Relaxed surfaces of HfSe2 (Fd-3m)

Miller indices refer to the conventional cell with roughly a = 10.8 Å. A slab's termination, or an adsorbate's site, needn't be the most stable one. Unless it was free, the lattice is the bulk crystal's, which may come from another functional.

A (100) slab with H added as an adsorbate (1 H, 8 Hf and 16 Se atoms), relaxed in RPBE with the first 12 atoms held:
25
Lattice="7.7627 0 0 0 7.7627 0 0 0 23.2958" pbc="T T F"
Se 0.13 0 6.082
Se 3.752 0 6.082
Se 0.137 3.881 6.306
Se 3.744 3.881 6.306
Hf 1.941 1.783 6.584
Hf 1.941 5.979 6.584
Hf 3.949 3.881 8.977
Hf 7.695 3.881 8.977
Se 5.822 1.967 9.059
Se 5.822 5.796 9.059
Se 1.941 1.995 9.153
Se 1.941 5.768 9.153
Se 3.914 -0.001 11.684
Hf 5.822 2.031 11.734
Hf 5.822 5.733 11.719
Se 7.729 7.762 11.685
Se 3.913 3.883 11.767
Se 7.73 3.883 11.768
Hf 3.899 7.736 14.215
Hf 7.742 7.735 14.216
H 1.938 3.009 14.431
Se 5.821 1.84 14.53
Se 5.82 5.92 14.528
Se 1.94 6.21 15.05
Se 1.938 1.719 15.179

A (100) slab with H added as an adsorbate (1 H, 8 Hf and 16 Se atoms), relaxed in RPBE with the first 12 atoms held:
25
Lattice="7.7627 0 0 0 7.7627 0 0 0 23.2958" pbc="T T F"
Se 0.13 0 6.082
Se 3.752 0 6.082
Se 0.137 3.881 6.306
Se 3.744 3.881 6.306
Hf 1.941 1.783 6.584
Hf 1.941 5.979 6.584
Hf 3.949 3.881 8.977
Hf 7.695 3.881 8.977
Se 5.822 1.967 9.059
Se 5.822 5.796 9.059
Se 1.941 1.995 9.153
Se 1.941 5.768 9.153
Se 3.915 0.001 11.667
Se 7.731 0.001 11.667
Hf 5.823 2.026 11.729
Hf 5.823 5.727 11.739
Se 3.919 3.878 11.768
Se 7.727 3.877 11.767
Hf 0.009 0.023 14.196
Hf 3.876 0.023 14.197
Se 5.824 1.825 14.517
Se 5.824 5.943 14.542
Se 1.943 5.725 14.62
Se 1.942 1.52 15.099
H 1.945 5.993 16.083

A (100) slab (8 Hf and 16 Se atoms), relaxed in RPBE with the first 12 atoms held:
24
Lattice="7.7627 0 0 0 7.7627 0 0 0 23.2958" pbc="T T F"
Se 0.13 0 6.082
Se 3.752 0 6.082
Se 0.137 3.881 6.306
Se 3.744 3.881 6.306
Hf 1.941 1.783 6.584
Hf 1.941 5.979 6.584
Hf 3.949 3.881 8.977
Hf 7.695 3.881 8.977
Se 5.822 1.967 9.059
Se 5.822 5.796 9.059
Se 1.941 1.995 9.153
Se 1.941 5.768 9.153
Se 3.939 0.003 11.642
Se 7.705 0.003 11.642
Se 3.907 3.884 11.737
Se 7.738 3.884 11.737
Hf 5.822 2.012 11.823
Hf 5.822 5.753 11.825
Hf 0.159 7.762 14.212
Hf 3.722 7.762 14.212
Se 5.822 1.804 14.49
Se 5.822 5.962 14.494
Se 1.941 1.811 14.721
Se 1.941 5.948 14.71
